Relaxed structures: P-1 In4Sn3O12(001) on I-42d CuBSe2(101)

3 cells of In4Sn3O12(001) on 4 of CuBSe2(101), with [100] along [11-1]; the film is strained by +2.5% and −1.3% in the plane and −0.4% along its normal. The learned potential PET-MAD placed the film on the substrate, for up to three pairs of terminations. DFT then relaxed up to 6 Å on each side of the interface, with the rest of the substrate held and the rest of the film rigid, and the same atoms of each slab alone.

The interface (32 B, 32 Cu, 48 In, 144 O, 64 Se and 36 Sn atoms), relaxed in r2SCAN+rVV10:
356
Lattice="-2.6367 5.4954 0 -18.4566 -5.4954 0 0 0 56" pbc="T T F"
Se -17.174 0.525 6.953
Se -11.901 0.525 6.953
Se -6.628 0.525 6.953
Se -1.355 0.525 6.953
Se -20.003 -1.684 7.651
Se -14.73 -1.684 7.651
Se -9.457 -1.684 7.651
Se -6.82 3.812 7.651
B -15.53 -3.503 7.837
B -12.894 1.992 7.837
B -7.62 1.992 7.837
B -2.347 1.992 7.837
B -15.828 -0.084 8.371
B -10.555 -0.084 8.371
B -5.281 -0.084 8.371
B -2.644 5.412 8.371
Se -17.219 -3.863 8.767
Se -14.583 1.632 8.767
Se -9.309 1.632 8.767
Se -4.036 1.632 8.767
Cu -18.515 -2.024 9.499
Cu -13.241 -2.025 9.499
Cu -7.968 -2.025 9.499
Cu -5.331 3.471 9.499
Se -16.889 -0.426 10.125
Se -11.615 -0.426 10.125
Se -6.342 -0.426 10.125
Se -3.705 5.069 10.125
Cu -15.816 -4.206 10.658
Cu -13.18 1.29 10.658
Cu -7.906 1.29 10.658
Cu -2.633 1.29 10.658
Se -19.777 -2.399 11.474
Se -14.504 -2.399 11.474
Se -9.231 -2.399 11.474
Se -6.594 3.096 11.474
B -15.822 -0.838 11.85
B -10.549 -0.838 11.85
B -5.276 -0.838 11.85
B -2.639 4.658 11.85
Se -17.381 -4.635 12.418
Se -14.745 0.86 12.418
Se -9.472 0.86 12.418
Se -4.198 0.86 12.418
B -18.457 -2.945 12.996
B -13.183 -2.945 12.996
B -10.547 2.55 12.996
B -5.273 2.55 12.996
Se -17.138 -1.372 13.361
Se -11.865 -1.372 13.361
Se -6.592 -1.372 13.361
Se -3.955 4.124 13.361
Cu -18.457 0.435 14.153
Cu -13.183 0.435 14.153
Cu -7.91 0.435 14.153
Cu -2.637 0.435 14.153
Se -14.258 -3.37 14.731
Se -11.622 2.125 14.731
Se -6.348 2.125 14.731
Se -1.075 2.125 14.731
Cu -15.82 -1.68 15.309
Cu -10.547 -1.68 15.309
Cu -7.91 3.815 15.309
Cu -2.637 3.815 15.309
Se -19.775 0.127 16.101
Se -14.502 0.127 16.101
Se -9.228 0.127 16.101
Se -3.955 0.127 16.101
B -18.457 -3.795 16.466
B -13.183 -3.795 16.466
B -10.547 1.7 16.466
B -5.273 1.7 16.466
Se -17.381 -2.105 17.044
Se -12.108 -2.105 17.044
Se -9.472 3.39 17.044
Se -4.198 3.39 17.044
B -18.457 -0.415 17.623
B -13.183 -0.415 17.623
B -7.91 -0.415 17.623
B -2.637 -0.415 17.623
Se -17.138 1.159 17.988
Se -11.865 1.159 17.988
Se -6.592 1.158 17.988
Se -1.318 1.159 17.988
Cu -15.82 -2.53 18.779
Cu -10.547 -2.53 18.779
Cu -7.91 2.965 18.779
Cu -2.637 2.965 18.779
Se -14.298 -0.817 19.327
Se -3.691 -0.853 19.396
Se -19.566 -0.828 19.365
Se -8.981 -0.846 19.355
Cu -10.556 0.819 19.934
Cu -18.494 -4.638 19.991
Cu -5.303 0.808 19.966
Cu -15.863 0.857 19.968
Se -11.895 -2.794 20.601
Se -17.17 -2.799 20.741
Se -9.243 2.633 20.665
Se -3.955 2.6 20.761
B -13.221 -1.238 21.035
B -18.503 -1.257 21.112
B -7.901 -1.304 21.086
B -5.256 4.167 21.152
Se -12.162 0.435 21.62
Se -6.877 0.394 21.695
Se -17.469 0.47 21.659
Se -1.537 0.374 21.767
B -13.172 2.205 22.086
B -8.059 2.066 22.24
B -15.833 -3.266 22.267
B -2.665 2.057 22.316
Se -9.117 -1.917 22.624
Se -14.467 -1.726 22.603
Se -19.803 -1.838 22.679
Se -6.651 3.605 22.663
Cu -15.623 0.243 22.985
Cu -10.496 -0.125 23.149
Cu -5.102 0.165 23.182
Cu -18.132 -5.175 23.278
Se -11.776 -3.376 23.677
Se -8.896 1.569 24.055
Se -16.494 -3.636 24.171
Se -3.509 1.595 24.164
Cu -18.598 -2.743 24.449
Cu -5.564 2.499 24.386
Cu -12.42 -1.23 24.505
Cu -11 1.04 25.102
O -12.607 0.223 25.8
O -18.915 -1.443 25.883
O -0.818 1.284 26.019
O -7.097 -0.687 26.084
O -6.434 2.424 26.057
In -8.22 3.4 26.053
O -13.198 -2.471 26.16
In -20.496 -0.222 26.151
In -14.299 1.514 26.166
O -16.29 0.406 26.526
O -4.044 4.196 26.48
O -10.434 2.18 26.616
Sn -2.574 0.355 26.682
Sn -14.863 -3.451 26.821
Sn -8.704 -1.529 26.951
O -4.507 -0.227 27.042
O -10.618 -2.114 27.132
O -16.777 -3.946 27.224
In -6.447 0.952 27.474
In -18.864 -2.643 27.572
In -12.677 -0.895 27.606
O -2.533 1.988 27.876
O -14.813 -1.772 28.008
O -8.623 0.178 27.977
O -8.219 2.838 28.148
O -20.412 -0.91 28.215
O -14.144 0.832 28.168
Sn -3.706 3.519 28.429
Sn -15.97 -0.224 28.464
Sn -9.83 1.66 28.532
O -2.353 -0.433 28.826
O -14.574 -4.169 28.885
O -8.479 -2.283 28.939
O -17.646 -1.338 28.885
O -11.466 0.466 28.899
O -5.364 2.368 28.861
In -4.397 -1.203 29.126
In -16.723 -4.854 29.2
In -10.556 -3.045 29.206
O -6.272 -0.024 29.444
O -18.622 -3.705 29.47
O -12.417 -1.928 29.488
In -14.328 -2.535 30.268
In -8.133 -0.666 30.313
In -2.04 1.141 30.26
O -15.423 -0.673 30.393
O -9.301 1.142 30.425
O -3.146 2.997 30.371
Sn -17.912 -2.136 30.788
Sn -11.741 -0.32 30.809
Sn -5.586 1.547 30.766
O -16.296 -3.37 30.867
O -10.131 -1.541 30.892
O -19.352 -0.603 30.892
O -3.993 0.291 30.871
O -13.196 1.212 30.884
O -7.066 3.053 30.858
O -13.726 -3.902 31.886
O -19.463 -2.991 31.922
O -7.573 -2.07 31.886
O -13.311 -1.159 31.922
O -1.421 -0.238 31.886
O -7.158 0.672 31.922
Sn -14.758 0.364 32.008
Sn -8.606 2.196 32.008
Sn -2.454 4.028 32.008
O -17.291 -1.108 32.46
O -11.139 0.724 32.46
In -18.334 0.769 32.522
In -12.182 2.6 32.522
O -4.986 2.556 32.46
In -6.03 4.432 32.522
O -20.209 0.114 33.294
O -14.057 1.946 33.294
O -7.904 3.778 33.294
In -13.357 -2.411 33.624
In -7.205 -0.579 33.624
In -1.053 1.252 33.624
O -15.417 -3.149 33.873
O -9.265 -1.317 33.873
O -15.001 -0.476 33.915
O -3.113 0.514 33.873
O -8.849 1.356 33.915
O -2.697 3.188 33.915
Sn -16.683 -1.648 34.369
Sn -10.53 0.184 34.369
Sn -4.378 2.016 34.369
O -18.427 -2.725 34.758
O -12.274 -0.893 34.758
O -6.122 0.938 34.758
O -17.856 -0.085 34.994
O -11.704 1.747 34.994
O -5.552 3.579 34.994
In -19.952 -0.902 35.166
In -13.8 0.93 35.166
In -7.648 2.761 35.166
O -13.134 -3.468 35.505
O -6.982 -1.636 35.505
O -0.83 0.196 35.505
Sn -14.956 -4.003 36.298
O -16.069 -2.24 36.254
Sn -8.804 -2.171 36.298
O -9.917 -0.409 36.254
Sn -2.652 -0.339 36.298
O -3.764 1.423 36.254
In -18.533 -3.555 36.792
In -12.381 -1.723 36.792
In -6.229 0.109 36.792
O -16.859 -4.808 36.946
O -10.707 -2.976 36.946
O -4.555 -1.144 36.946
O -19.972 -1.947 36.959
O -13.82 -0.116 36.959
O -7.668 1.716 36.959
O -14.041 -2.741 37.856
O -7.889 -0.91 37.856
O -17.153 0.12 37.871
O -1.736 0.922 37.856
O -11.001 1.952 37.871
O -4.849 3.784 37.871
In -15.477 -1.131 38.023
In -9.325 0.701 38.023
In -3.172 2.532 38.023
Sn -19.055 -0.685 38.515
Sn -12.902 1.147 38.515
Sn -6.75 2.979 38.515
O -17.949 -2.449 38.565
O -11.797 -0.618 38.565
O -5.644 1.214 38.565
O -14.723 0.613 39.309
O -8.571 2.445 39.309
O -2.419 4.277 39.309
In -14.058 -3.785 39.65
In -7.905 -1.954 39.65
In -1.753 -0.122 39.65
O -16.154 -4.608 39.828
O -10.002 -2.776 39.828
O -3.85 -0.945 39.828
O -15.587 -1.963 40.056
O -9.435 -0.131 40.056
O -3.283 1.7 40.056
Sn -17.329 -3.042 40.447
Sn -11.177 -1.21 40.447
Sn -5.025 0.622 40.447
O -19.01 -4.214 40.9
O -12.858 -2.382 40.9
O -6.705 -0.55 40.9
O -18.597 -1.547 40.95
O -12.445 0.285 40.95
O -6.292 2.117 40.95
In -14.505 -0.444 41.192
In -8.353 1.388 41.192
In -2.2 3.22 41.192
O -16.44 0.693 41.523
O -10.288 2.524 41.523
O -4.135 4.356 41.523
In -18.316 0.038 42.291
In -12.164 1.87 42.291
In -6.012 3.702 42.291
O -16.729 -3.582 42.36
O -10.576 -1.75 42.36
O -4.424 0.082 42.36
Sn -13.1 -3.219 42.809
Sn -6.948 -1.387 42.809
Sn -0.796 0.444 42.809
O -14.549 -1.697 42.892
O -20.287 -0.787 42.931
O -8.397 0.135 42.892
O -14.135 1.045 42.931
O -2.245 1.967 42.892
O -7.983 2.877 42.931
O -14.656 -4.079 43.949
O -8.503 -2.247 43.949
O -17.707 -1.326 43.912
O -2.351 -0.415 43.949
O -11.555 0.506 43.912
O -5.403 2.338 43.912
Sn -16.108 -2.566 44.049
Sn -9.956 -0.734 44.049
Sn -3.804 1.098 44.049
O -18.555 -3.989 44.4
O -12.402 -2.157 44.4
O -6.25 -0.326 44.4
In -19.708 -2.181 44.527
In -13.556 -0.349 44.527
In -7.403 1.483 44.527
O -15.416 -1.006 45.382
O -9.264 0.826 45.382
O -3.112 2.658 45.382
In -17.263 0.142 45.623
In -11.11 1.974 45.623
In -4.958 3.806 45.623
O -19.368 -0.537 45.875
O -13.216 1.295 45.875
O -7.064 3.127 45.875
O -16.371 -3.347 45.969
O -10.219 -1.515 45.969
O -4.066 0.317 45.969
Sn -18.036 -4.487 46.321
Sn -11.884 -2.655 46.321
Sn -5.732 -0.823 46.321
O -13.572 -3.81 46.577
O -7.42 -1.978 46.577
O -1.268 -0.146 46.577
O -19.253 -2.987 46.834
O -13.101 -1.155 46.834
O -6.949 0.677 46.834
In -15.204 -2.048 47.391
In -9.052 -0.216 47.391
In -2.9 1.616 47.391
O -17.238 -0.808 47.714
O -11.085 1.024 47.714
O -4.933 2.856 47.714
Sn -19.188 -1.268 47.88
Sn -13.036 0.564 47.88
Sn -6.884 2.396 47.88
O -17.615 -5.081 48.249
O -11.463 -3.25 48.249
O -5.31 -1.418 48.249
In -16.1 1.078 48.651
In -9.948 2.91 48.651
In -3.796 4.742 48.651
O -14.634 -0.339 48.755
O -8.482 1.493 48.755
O -2.33 3.325 48.755
O -15.009 -3.262 49.031
O -8.857 -1.43 49.031
O -2.705 0.402 49.031

The strained slab of P-1 In4Sn3O12(001) alone (48 In, 144 O and 36 Sn atoms), relaxed in r2SCAN+rVV10:
228
Lattice="-2.6367 5.4954 0 -18.4566 -5.4954 0 0 0 38.4" pbc="T T F"
O -19.018 -1.456 7.593
O -12.866 0.375 7.592
O -6.713 2.207 7.592
O -13.235 -2.545 7.872
O -7.083 -0.714 7.872
O -0.93 1.119 7.872
In -20.562 -0.304 7.965
In -14.41 1.527 7.965
In -8.258 3.359 7.965
O -16.41 0.366 8.369
O -10.258 2.198 8.369
O -4.106 4.03 8.369
Sn -14.828 -3.445 8.747
Sn -8.675 -1.613 8.747
Sn -2.523 0.219 8.747
O -16.776 -3.9 8.892
O -10.624 -2.068 8.892
O -4.471 -0.236 8.892
In -18.806 -2.667 9.221
In -12.654 -0.835 9.221
In -6.502 0.997 9.22
O -14.776 -1.726 9.79
O -8.624 0.105 9.79
O -2.471 1.937 9.79
O -20.462 -0.89 10.046
O -14.309 0.942 10.046
O -8.157 2.773 10.046
Sn -15.985 -0.223 10.29
Sn -9.833 1.609 10.29
Sn -3.68 3.441 10.29
O -14.646 -4.172 10.737
O -8.494 -2.34 10.737
O -17.651 -1.355 10.65
O -2.341 -0.508 10.737
O -11.499 0.477 10.65
O -5.347 2.309 10.65
In -16.759 -4.85 10.988
In -10.607 -3.019 10.988
In -4.454 -1.187 10.988
O -18.605 -3.694 11.23
O -12.452 -1.862 11.23
O -6.3 -0.031 11.23
In -14.313 -2.518 12.077
In -8.161 -0.686 12.077
In -2.009 1.145 12.077
O -15.472 -0.706 12.217
O -9.32 1.126 12.217
O -3.168 2.958 12.217
Sn -17.911 -2.136 12.559
Sn -11.759 -0.304 12.559
Sn -5.607 1.528 12.559
O -16.31 -3.377 12.679
O -10.159 -1.546 12.678
O -19.362 -0.616 12.682
O -4.006 0.286 12.679
O -13.21 1.216 12.682
O -7.058 3.048 12.682
O -13.735 -3.912 13.678
O -19.472 -3.002 13.714
O -7.583 -2.08 13.678
O -13.32 -1.17 13.714
O -1.43 -0.249 13.678
O -7.168 0.662 13.714
Sn -14.767 0.354 13.8
Sn -8.615 2.186 13.8
Sn -2.463 4.017 13.8
O -17.3 -1.119 14.252
O -11.148 0.713 14.252
In -18.343 0.758 14.315
O -4.995 2.545 14.252
In -12.191 2.59 14.315
In -6.039 4.422 14.315
O -20.218 0.103 15.086
O -14.066 1.935 15.086
O -7.914 3.767 15.086
In -13.366 -2.422 15.416
In -7.214 -0.59 15.416
In -1.062 1.242 15.416
O -15.427 -3.16 15.665
O -9.274 -1.328 15.665
O -15.01 -0.486 15.708
O -3.122 0.504 15.665
O -8.858 1.345 15.708
O -2.706 3.177 15.708
Sn -16.692 -1.658 16.161
Sn -10.539 0.174 16.161
Sn -4.387 2.006 16.161
O -18.436 -2.736 16.55
O -12.284 -0.904 16.55
O -6.131 0.928 16.55
O -17.866 -0.095 16.786
O -11.713 1.736 16.786
O -5.561 3.568 16.786
In -19.961 -0.913 16.958
In -13.809 0.919 16.958
In -7.657 2.751 16.958
O -13.144 -3.478 17.298
O -6.991 -1.646 17.298
O -0.839 0.185 17.298
O -16.078 -2.251 18.047
O -9.926 -0.419 18.047
O -3.774 1.413 18.047
Sn -14.966 -4.013 18.09
Sn -8.813 -2.181 18.09
Sn -2.661 -0.349 18.09
In -18.542 -3.565 18.584
In -12.39 -1.734 18.584
In -6.238 0.098 18.584
O -16.869 -4.818 18.738
O -10.716 -2.986 18.738
O -4.564 -1.155 18.738
O -19.981 -1.958 18.751
O -13.829 -0.126 18.751
O -7.677 1.706 18.751
O -14.05 -2.752 19.649
O -7.898 -0.92 19.649
O -1.746 0.912 19.649
O -17.163 0.109 19.663
O -11.011 1.941 19.663
O -4.858 3.773 19.663
In -15.486 -1.142 19.815
In -9.334 0.69 19.815
In -3.182 2.522 19.815
Sn -19.064 -0.695 20.307
Sn -12.911 1.136 20.307
Sn -6.759 2.968 20.307
O -17.958 -2.46 20.357
O -11.806 -0.628 20.357
O -5.654 1.204 20.357
O -14.733 0.603 21.101
O -8.581 2.435 21.101
O -2.428 4.266 21.101
In -14.067 -3.796 21.442
In -7.915 -1.964 21.442
In -1.762 -0.132 21.442
O -16.163 -4.619 21.62
O -10.011 -2.787 21.62
O -3.859 -0.955 21.62
O -15.596 -1.974 21.849
O -9.444 -0.142 21.849
O -3.292 1.69 21.849
Sn -17.338 -3.053 22.239
Sn -11.186 -1.221 22.239
Sn -5.034 0.611 22.239
O -19.019 -4.224 22.692
O -12.867 -2.393 22.692
O -18.606 -1.557 22.742
O -6.715 -0.561 22.692
O -12.454 0.274 22.742
O -6.302 2.106 22.742
In -14.514 -0.454 22.984
In -8.362 1.378 22.984
In -2.21 3.209 22.984
O -16.449 0.682 23.315
O -10.297 2.514 23.315
O -4.145 4.346 23.315
In -18.325 0.028 24.083
In -12.173 1.86 24.083
In -6.021 3.692 24.083
O -16.738 -3.592 24.152
O -10.586 -1.761 24.152
O -4.433 0.071 24.152
Sn -13.109 -3.23 24.601
Sn -6.957 -1.398 24.601
Sn -0.805 0.434 24.601
O -14.559 -1.707 24.684
O -20.297 -0.798 24.723
O -8.406 0.124 24.684
O -14.144 1.034 24.723
O -2.254 1.956 24.684
O -7.992 2.866 24.723
O -14.665 -4.089 25.741
O -8.513 -2.257 25.741
O -17.717 -1.336 25.705
O -2.36 -0.426 25.741
O -11.564 0.496 25.705
O -5.412 2.327 25.705
Sn -16.118 -2.576 25.841
Sn -9.966 -0.745 25.841
Sn -3.813 1.087 25.841
O -18.564 -4 26.192
O -12.412 -2.168 26.192
O -6.259 -0.336 26.192
In -19.717 -2.191 26.319
In -13.565 -0.359 26.319
In -7.413 1.473 26.319
O -15.425 -1.016 27.174
O -9.273 0.815 27.174
O -3.121 2.647 27.174
In -17.272 0.132 27.415
In -11.12 1.963 27.415
In -4.967 3.795 27.415
O -19.378 -0.547 27.668
O -13.225 1.284 27.668
O -7.073 3.116 27.668
O -16.38 -3.357 27.761
O -10.228 -1.526 27.761
O -4.076 0.306 27.761
Sn -18.046 -4.497 28.113
Sn -11.893 -2.665 28.113
Sn -5.741 -0.834 28.113
O -13.581 -3.82 28.369
O -7.429 -1.988 28.369
O -1.277 -0.157 28.369
O -19.263 -2.997 28.626
O -13.11 -1.165 28.626
O -6.958 0.666 28.626
In -15.213 -2.058 29.184
In -9.061 -0.226 29.184
In -2.909 1.605 29.184
O -17.247 -0.819 29.507
O -11.095 1.013 29.507
O -4.942 2.845 29.507
Sn -19.197 -1.278 29.672
Sn -13.045 0.553 29.672
Sn -6.893 2.385 29.672
O -17.624 -5.092 30.041
O -11.472 -3.26 30.041
O -5.32 -1.428 30.041
In -16.109 1.068 30.443
In -9.957 2.9 30.443
In -3.805 4.731 30.443
O -14.643 -0.349 30.547
O -8.491 1.483 30.547
O -2.339 3.314 30.547
O -15.018 -3.272 30.823
O -8.866 -1.441 30.823
O -2.714 0.391 30.823

The interface (32 B, 32 Cu, 48 In, 144 O, 64 Se and 36 Sn atoms), relaxed in r2SCAN+rVV10:
356
Lattice="-2.6367 5.4954 0 -18.4566 -5.4954 0 0 0 56" pbc="T T F"
Se -16.498 -2.84 7.018
Se -11.224 -2.84 7.018
Se -8.588 2.655 7.018
Se -3.314 2.655 7.018
Cu -18.374 -3.973 7.288
Cu -15.737 1.523 7.288
Cu -10.464 1.523 7.288
Cu -5.19 1.523 7.288
Cu -18.206 -1.572 8.07
Cu -12.933 -1.572 8.07
Cu -7.66 -1.572 8.07
Cu -5.023 3.924 8.07
Se -17.213 0.511 8.62
Se -11.939 0.511 8.62
Se -6.666 0.511 8.62
Se -1.393 0.511 8.62
B -15.88 -3.339 8.919
B -13.243 2.156 8.919
B -7.97 2.156 8.919
B -2.696 2.156 8.919
Se -20.021 -1.675 9.547
Se -14.748 -1.675 9.547
Se -9.474 -1.675 9.547
Se -6.838 3.82 9.547
B -18.454 -5.471 10.117
B -15.817 0.025 10.117
B -10.544 0.025 10.117
B -5.271 0.025 10.117
Se -17.153 -3.896 10.484
Se -14.517 1.599 10.484
Se -9.243 1.599 10.484
Se -3.97 1.599 10.484
Cu -18.459 -2.085 11.273
Cu -13.186 -2.085 11.273
Cu -7.912 -2.085 11.273
Cu -5.276 3.41 11.273
Se -16.895 -0.406 11.848
Se -11.621 -0.406 11.848
Se -6.348 -0.406 11.848
Se -3.711 5.089 11.848
Cu -15.82 -4.21 12.423
Cu -13.183 1.285 12.423
Cu -7.91 1.285 12.423
Cu -2.637 1.285 12.423
Se -19.775 -2.403 13.215
Se -14.502 -2.403 13.215
Se -9.228 -2.403 13.215
Se -6.592 3.092 13.215
B -15.82 -0.83 13.58
B -10.547 -0.83 13.58
B -5.273 -0.83 13.58
B -2.637 4.666 13.58
Se -17.381 -4.635 14.158
Se -14.745 0.86 14.158
Se -9.472 0.86 14.158
Se -4.198 0.86 14.158
B -18.457 -2.945 14.736
B -13.183 -2.945 14.736
B -10.547 2.55 14.736
B -5.273 2.55 14.736
Se -17.138 -1.372 15.101
Se -11.865 -1.372 15.101
Se -6.592 -1.372 15.101
Se -3.955 4.124 15.101
Cu -18.457 0.435 15.893
Cu -13.183 0.435 15.893
Cu -7.91 0.435 15.893
Cu -2.637 0.435 15.893
Se -14.258 -3.37 16.471
Se -11.622 2.125 16.471
Se -6.348 2.125 16.471
Se -1.075 2.125 16.471
Cu -15.82 -1.68 17.05
Cu -10.547 -1.68 17.05
Cu -7.91 3.815 17.05
Cu -2.637 3.815 17.05
Se -19.775 0.127 17.841
Se -14.502 0.127 17.841
Se -9.228 0.127 17.841
Se -3.955 0.127 17.841
B -18.457 -3.795 18.206
B -13.183 -3.795 18.206
B -10.547 1.7 18.206
B -5.273 1.7 18.206
Se -17.381 -2.105 18.785
Se -12.108 -2.105 18.785
Se -9.472 3.39 18.785
Se -4.198 3.39 18.785
B -18.465 -0.417 19.341
B -13.181 -0.385 19.33
B -7.913 -0.4 19.376
B -2.658 -0.436 19.366
Se -14.527 -4.322 19.678
Se -1.367 1.153 19.736
Se -11.854 1.159 19.756
Se -6.581 1.176 19.759
Cu -10.501 -2.486 20.504
Cu -15.817 -2.567 20.606
Cu -7.953 2.969 20.602
Cu -2.731 2.934 20.659
Se -14.33 -0.728 20.982
Se -19.51 -0.864 21.059
Se -3.681 -0.862 21.12
Se -9.003 -0.75 21.097
Cu -15.767 1.038 21.572
Cu -18.634 -4.901 21.681
Cu -5.213 0.822 21.713
Cu -10.753 0.893 21.891
Se -17.339 -3.032 22.32
Se -11.98 -2.601 22.367
Se -9.301 2.65 22.547
B -18.276 -1.179 22.669
B -13.306 -1.049 22.739
Se -3.861 2.586 22.709
B -7.894 -1.22 22.822
B -5.251 4.075 22.839
B -15.509 -3.358 22.937
Se -17.198 0.449 23.347
Se -6.838 0.471 23.413
Se -1.348 0.017 23.649
Se -12.403 0.588 23.61
Se -14.86 -1.776 23.908
B -10.919 -3.057 24.062
Se -9.436 -1.49 24.136
B -8.095 2.125 24.212
Se -19.399 -1.486 24.333
Se -6.645 3.812 24.288
B -2.992 3.798 24.426
O -11.499 -2.874 25.312
O -8.541 1.693 25.425
O -3.148 3.349 25.698
O -14.582 -0.042 25.817
In -1.134 1.898 25.864
In -13.218 -1.528 26.039
In -7.069 0.211 26.062
O -17.908 -4.776 26.163
O -5.725 -1.272 26.358
O -17.038 -2.12 26.503
O -11.28 -0.525 26.544
O -5.104 1.309 26.46
Sn -10.014 -2.078 26.727
Sn -3.957 -0.361 26.718
Sn -16.214 -3.89 26.847
O -2.065 0.309 27.029
O -14.224 -3.412 27.081
O -8.157 -1.516 27.175
In -8.798 2.635 27.542
In -2.615 4.536 27.453
In -15.007 0.745 27.559
O -19.582 -2.675 27.848
O -12.897 1.723 27.768
O -18.887 -0.093 27.91
O -7.353 1.029 28.037
O -6.531 3.591 28
O -13.346 -0.978 28.176
Sn -17.771 -1.667 28.342
Sn -11.679 0.18 28.416
Sn -5.448 1.997 28.371
O -4.194 0.483 28.824
O -10.062 1.406 28.77
O -3.754 3.154 28.773
O -16.512 -3.211 28.867
O -10.332 -1.327 28.859
O -16.117 -0.547 28.888
In -8.233 -0.645 29.14
In -2.115 1.252 29.052
In -14.401 -2.497 29.152
O -12.522 -3.644 29.418
O -6.364 -1.77 29.447
O -0.244 0.084 29.369
In -16.803 -4.842 30.222
In -10.659 -2.948 30.209
In -4.452 -1.156 30.197
O -18.375 -1.225 30.272
O -12.187 0.703 30.32
O -5.988 2.464 30.319
Sn -15.843 0.291 30.749
Sn -9.704 2.148 30.733
Sn -3.554 3.962 30.704
O -14.828 -3.986 30.821
O -8.673 -2.126 30.834
O -14.386 -1.242 30.84
O -2.511 -0.295 30.801
O -8.263 0.624 30.788
O -2.088 2.44 30.783
O -17.389 -3.434 31.82
O -11.237 -1.603 31.82
O -5.085 0.229 31.82
Sn -18.993 -2.205 31.942
O -20.441 -0.682 31.856
Sn -12.841 -0.373 31.942
O -14.289 1.15 31.856
Sn -6.689 1.458 31.942
O -8.136 2.982 31.856
O -16.461 -0.733 32.394
O -10.308 1.099 32.394
O -4.156 2.931 32.394
In -15.417 -2.609 32.456
In -9.265 -0.778 32.456
In -3.113 1.054 32.456
O -13.543 -1.955 33.227
O -7.39 -0.123 33.227
O -1.238 1.709 33.227
In -17.758 -4.925 33.558
In -11.605 -3.093 33.558
In -5.453 -1.262 33.558
O -15.697 -4.187 33.807
O -9.545 -2.355 33.807
O -18.75 -1.365 33.849
O -3.393 -0.524 33.807
O -12.598 0.467 33.849
O -6.446 2.298 33.849
Sn -17.069 -0.193 34.303
Sn -10.917 1.638 34.303
Sn -4.764 3.47 34.303
O -15.325 0.884 34.692
O -9.172 2.716 34.692
O -3.02 4.548 34.692
O -15.895 -1.756 34.928
O -9.743 0.076 34.928
O -3.591 1.908 34.928
In -13.799 -0.939 35.1
In -7.647 0.893 35.1
In -1.495 2.725 35.1
O -17.98 -3.869 35.439
O -11.828 -2.037 35.439
O -5.676 -0.205 35.439
Sn -16.158 -3.334 36.232
Sn -10.006 -1.502 36.232
Sn -3.854 0.33 36.232
O -17.682 0.399 36.188
O -11.53 2.231 36.188
O -5.378 4.063 36.188
In -15.218 1.714 36.726
In -9.066 3.546 36.726
In -2.914 5.378 36.726
O -14.255 -2.529 36.88
O -19.931 -1.725 36.893
O -8.103 -0.697 36.88
O -13.779 0.107 36.893
O -1.951 1.135 36.88
O -7.627 1.938 36.893
O -17.074 -4.595 37.79
O -10.921 -2.763 37.79
O -16.598 -1.961 37.805
O -4.769 -0.931 37.79
O -10.446 -0.129 37.805
O -4.293 1.703 37.805
In -18.274 -0.71 37.957
In -12.122 1.122 37.957
In -5.97 2.954 37.957
Sn -14.697 -1.156 38.449
Sn -8.545 0.676 38.449
Sn -2.392 2.508 38.449
O -15.802 0.608 38.499
O -9.65 2.44 38.499
O -3.498 4.272 38.499
O -19.028 -2.454 39.243
O -12.876 -0.622 39.243
O -6.723 1.209 39.243
In -17.057 -3.551 39.584
In -10.905 -1.719 39.584
In -4.753 0.113 39.584
O -14.961 -2.728 39.762
O -8.809 -0.896 39.762
O -2.656 0.935 39.762
O -18.164 0.122 39.99
O -12.012 1.954 39.99
O -5.86 3.786 39.99
Sn -16.422 1.201 40.381
Sn -10.27 3.033 40.381
Sn -4.118 4.865 40.381
O -18.257 -4.954 40.834
O -12.105 -3.122 40.834
O -5.953 -1.29 40.834
O -15.155 -0.294 40.884
O -9.002 1.538 40.884
O -2.85 3.369 40.884
In -19.247 -1.397 41.126
In -13.094 0.434 41.126
In -6.942 2.266 41.126
O -17.311 -2.534 41.457
O -11.159 -0.702 41.457
O -5.007 1.13 41.457
In -15.435 -1.879 42.224
In -9.283 -0.048 42.224
In -3.131 1.784 42.224
O -14.386 -3.754 42.294
O -8.234 -1.923 42.294
O -2.081 -0.091 42.294
Sn -18.014 -4.117 42.742
Sn -11.862 -2.285 42.742
Sn -5.71 -0.453 42.742
O -19.202 -0.144 42.826
O -13.05 1.688 42.826
O -6.897 3.52 42.826
O -19.616 -2.886 42.865
O -13.464 -1.054 42.865
O -7.312 0.778 42.865
O -16.044 -0.515 43.846
O -9.892 1.317 43.846
O -3.739 3.148 43.846
O -16.459 -3.258 43.883
O -10.307 -1.426 43.883
O -4.154 0.406 43.883
Sn -17.643 0.725 43.983
Sn -11.491 2.557 43.983
Sn -5.338 4.389 43.983
O -12.56 -3.347 44.334
O -6.408 -1.515 44.334
O -0.256 0.316 44.334
In -20.196 -1.492 44.461
In -14.043 0.34 44.461
In -7.891 2.171 44.461
O -18.335 -0.835 45.316
O -12.183 0.997 45.316
O -6.031 2.829 45.316
In -16.489 -1.983 45.557
In -10.336 -0.151 45.557
In -4.184 1.68 45.557
O -14.383 -1.304 45.809
O -8.231 0.528 45.809
O -2.079 2.36 45.809
O -14.744 -3.99 45.903
O -8.592 -2.158 45.903
O -2.439 -0.326 45.903
Sn -13.078 -2.85 46.255
Sn -6.926 -1.018 46.255
Sn -0.774 0.814 46.255
O -17.543 -3.527 46.511
O -11.39 -1.695 46.511
O -5.238 0.137 46.511
O -20.65 -0.686 46.768
O -14.498 1.146 46.768
O -8.346 2.978 46.768
In -18.547 0.207 47.325
In -12.395 2.039 47.325
In -6.243 3.87 47.325
O -16.514 -1.033 47.648
O -10.361 0.799 47.648
O -4.209 2.631 47.648
Sn -14.563 -0.573 47.814
Sn -8.411 1.259 47.814
Sn -2.259 3.091 47.814
O -13.5 -2.255 48.183
O -7.347 -0.423 48.183
O -1.195 1.409 48.183
In -17.651 -2.919 48.585
In -11.499 -1.087 48.585
In -5.347 0.744 48.585
O -19.117 -1.502 48.689
O -12.965 0.329 48.689
O -6.813 2.161 48.689
O -16.105 -4.074 48.965
O -9.953 -2.243 48.965
O -3.801 -0.411 48.965
